Relaxed point defects in Ti4MoC4 (I4/m)

Each is one defect in a periodic cell, named by the atoms that it adds and removes. Nearby atoms may have rearranged, and its site needn't be the most stable one. Unless it was free, the lattice is the bulk crystal's, which may come from another functional.

Mg in place of one Ti atom (C32MgMo8Ti31), relaxed in r2SCAN:
72
Lattice="-6.8032 6.8032 0 -6.8032 -6.8032 0 6.8032 0 8.6843" pbc="T T T"
Mo -6.784 -6.749 0
C -7.516 -4.803 0
Mg -5.404 -4.077 0
Ti -8.062 -2.667 0
C -6.147 -1.951 0
Ti -10.943 -1.313 0
Ti -4.165 -1.258 0
C -8.828 -0.678 0
C -2.023 -0.664 0
Mo -6.819 0.018 0
C -11.551 0.609 0
C -4.784 0.681 0
Ti -9.475 1.257 0
Ti -2.668 1.295 0
C -7.483 2.042 0
Ti -5.524 2.664 0
Ti -8.1 4.154 0
C -6.142 4.784 0
Ti -4.69 -6.066 2.167
C -5.394 -4.054 2.24
Mo -3.422 -3.409 2.21
C -8.169 -2.742 2.166
C -1.379 -2.731 2.168
Ti -6.06 -2.115 2.182
C -4.073 -1.374 2.163
Ti -8.919 -0.753 2.173
Ti -2.119 -0.743 2.167
Ti -4.689 0.744 2.169
C -9.546 1.373 2.165
C -2.734 1.374 2.172
Ti -7.556 2.115 2.161
Ti -0.725 2.111 2.15
C -5.43 2.736 2.163
Mo -3.4 3.395 2.185
Ti -6.066 4.689 2.164
C -4.067 5.417 2.172
Ti -2.658 -5.521 4.343
Ti -1.291 -2.666 4.338
C -6.141 -2.026 4.347
C 0.663 -2.026 4.338
Ti -4.144 -1.287 4.342
C -8.83 -0.67 4.341
C -2.027 -0.67 4.343
Mo -6.807 -0.005 4.343
Mo -0.004 -0.005 4.342
C -4.778 0.659 4.337
C 2.025 0.659 4.347
Ti -2.658 1.282 4.341
C -7.47 2.016 4.339
C -0.667 2.016 4.345
Ti -5.525 2.654 4.315
Ti -1.291 4.137 4.346
Ti -4.144 5.516 4.342
Ti -5.525 -4.149 4.369
C -5.394 2.749 6.444
C -2.734 -5.429 6.512
Ti -0.725 -4.693 6.534
Mo -3.4 -3.408 6.499
C -1.366 -2.742 6.518
Ti -6.066 -2.114 6.521
Ti 0.743 -2.115 6.502
C -4.067 -1.386 6.512
C 2.73 -1.374 6.521
Ti -2.116 -0.753 6.511
Ti -4.69 0.738 6.517
Ti 2.114 0.744 6.515
C -2.743 1.373 6.519
Ti -0.753 2.115 6.524
C 1.373 2.736 6.521
Mo -3.422 3.394 6.474
C -1.379 4.072 6.517
Ti -2.119 6.06 6.517

Mg in place of one Mo atom (C32MgMo7Ti32), relaxed in r2SCAN:
72
Lattice="-6.8032 6.8032 0 -6.8032 -6.8032 0 6.8032 0 8.6843" pbc="T T T"
Mg -6.8 -6.801 0.001
C -7.494 -4.707 0.001
Ti -5.529 -4.141 0.001
Ti -8.095 -2.642 0.001
C -6.141 -2.02 0.001
Ti -10.943 -1.269 0.001
Ti -4.155 -1.294 0.001
C -8.822 -0.657 0.001
C -2.091 -0.693 0.001
Mo -6.8 0.002 0.001
C -11.508 0.697 0.001
C -4.778 0.661 0.001
Ti -9.444 1.298 0.001
Ti -2.657 1.273 0.001
C -7.459 2.024 0.001
Ti -5.504 2.646 0.001
Ti -8.071 4.145 0.001
C -6.105 4.711 0.001
Ti -4.659 -6.052 2.153
C -5.43 -4.074 2.157
Mo -3.398 -3.4 2.206
C -8.182 -2.723 2.17
C -1.366 -2.725 2.157
Ti -6.057 -2.11 2.177
C -4.075 -1.381 2.169
Ti -8.911 -0.741 2.177
Ti -2.137 -0.747 2.153
Ti -4.688 0.744 2.177
C -9.525 1.385 2.17
C -2.724 1.372 2.157
Ti -7.542 2.114 2.177
Ti -0.746 2.143 2.153
C -5.417 2.727 2.17
Mo -3.398 3.404 2.206
Ti -6.05 4.664 2.153
C -4.073 5.435 2.157
Ti -2.656 -5.516 4.347
Ti -5.514 -4.142 4.34
Ti -1.282 -2.657 4.34
C -6.134 -2.024 4.345
C 0.669 -2.024 4.342
Ti -4.141 -1.284 4.347
C -8.826 -0.664 4.345
C -2.022 -0.664 4.342
Mo 0.003 0.002 4.304
C -4.774 0.668 4.345
C 2.029 0.668 4.342
Ti -2.656 1.288 4.34
C -7.466 2.028 4.345
C -0.662 2.028 4.342
Ti -5.514 2.661 4.347
Ti -1.282 4.146 4.347
Ti -4.141 5.519 4.34
Mo -6.8 0.002 4.383
C -2.724 -5.432 6.529
Ti -0.746 -4.66 6.533
Mo -3.398 -3.4 6.48
C -1.379 -2.723 6.517
Ti -6.05 -2.139 6.533
Ti 0.746 -2.11 6.51
C -4.073 -1.368 6.529
C 2.728 -1.381 6.517
Ti -2.108 -0.741 6.51
Ti 2.115 0.744 6.509
Ti -4.659 0.751 6.533
C -2.721 1.385 6.517
Ti -0.739 2.114 6.51
C -5.43 2.729 6.529
C 1.386 2.727 6.517
Mo -3.398 3.404 6.48
C -1.366 4.078 6.529
Ti -2.137 6.056 6.533

Mg in place of one C atom (C31MgMo8Ti32), relaxed in r2SCAN:
72
Lattice="-6.8032 6.8032 0 -6.8032 -6.8032 0 6.8032 0 8.6843" pbc="T T T"
C -7.481 -4.719 0.001
Ti -5.41 -4.307 0.001
Ti -8.97 -3 0.002
Mg -6.845 -2.214 0.001
Ti -10.96 -1.268 0.001
Ti -4.068 -1.258 0.001
C -8.75 -0.736 0.001
C -2.046 -0.696 0.001
Mo -0.021 -0.014 0.001
Mo -6.805 0.273 0.001
C -11.567 0.656 0.001
C -4.771 0.682 0.001
Ti -2.669 1.241 0.001
Ti -9.46 1.278 0.001
C -7.458 2.108 0.001
Ti -5.419 2.747 0.001
Ti -8.067 4.153 0.001
C -6.121 4.792 0.001
C -8.118 -2.716 2.124
Ti -8.863 -0.741 2.146
Ti -4.648 -6.077 2.188
C -5.41 -4.055 2.162
Mo -3.394 -3.397 2.157
C -1.355 -2.72 2.178
C -4.053 -1.368 2.178
Ti -2.089 -0.729 2.175
Ti -4.678 0.733 2.181
C -9.508 1.378 2.168
C -2.719 1.365 2.195
Ti -7.522 2.139 2.185
Ti -0.709 2.14 2.153
C -5.412 2.745 2.174
Mo -3.398 3.391 2.214
Ti -6.043 4.71 2.173
C -4.053 5.448 2.18
Ti -5.997 -2.081 2.381
Ti -2.633 -5.512 4.339
Ti -1.274 -2.658 4.334
C 0.703 -2.037 4.295
C -8.797 -0.661 4.334
Mo 0.021 0.019 4.323
C 2.057 0.677 4.335
Ti -2.633 1.291 4.347
C -7.445 2.036 4.345
C -0.642 2.036 4.342
Ti -5.487 2.654 4.329
Ti -4.088 5.531 4.317
Ti -5.487 -4.149 4.358
C -6.1 -2.037 4.392
Ti -4.087 -1.272 4.37
C -1.994 -0.661 4.353
Mo -6.782 0.019 4.363
C -4.746 0.676 4.352
Ti -1.274 4.145 4.353
Ti 0.806 -2.081 6.306
C -2.719 -5.439 6.492
Ti -0.709 -4.663 6.534
Mo -3.398 -3.412 6.473
Ti -6.043 -2.093 6.514
C -4.053 -1.356 6.507
C 2.751 -1.368 6.509
Ti -2.059 -0.741 6.541
Ti -4.648 0.726 6.498
Ti 2.125 0.733 6.506
C -2.705 1.378 6.519
Ti -0.719 2.139 6.502
C -5.41 2.748 6.525
C 1.391 2.745 6.513
Mo -3.394 3.406 6.53
C -1.355 4.083 6.508
Ti -2.089 6.074 6.511
C -1.315 -2.716 6.563
